Relaxed structures from a DFT study of gaseous Ba(OH); name: hydroxobarium

They can include metastable forms and fragments. An ion may have rearranged or come apart. Learned potentials proposed many of the starting structures.

The neutral form of Ba(OH) (1 Ba, 1 H and 1 O atoms, doublet), relaxed in ωB97X-D3(BJ):
3
pbc="F F F"
Ba 0.185 0.774 -1.594
O -0.043 -0.18 0.369
H -0.142 -0.595 1.225

The cation of Ba(OH) (1 Ba, 1 H and 1 O atoms, charge +1, singlet), relaxed in ωB97X-D3(BJ):
3
pbc="F F F"
Ba 0.086 0.73 -1.568
O -0.019 -0.164 0.349
H -0.067 -0.567 1.219

The anion of Ba(OH) (1 Ba, 1 H and 1 O atoms, charge -1, singlet), relaxed in ωB97X-D3(BJ):
3
pbc="F F F"
Ba 0.101 0.751 -1.655
O -0.024 -0.179 0.393
H -0.077 -0.572 1.262
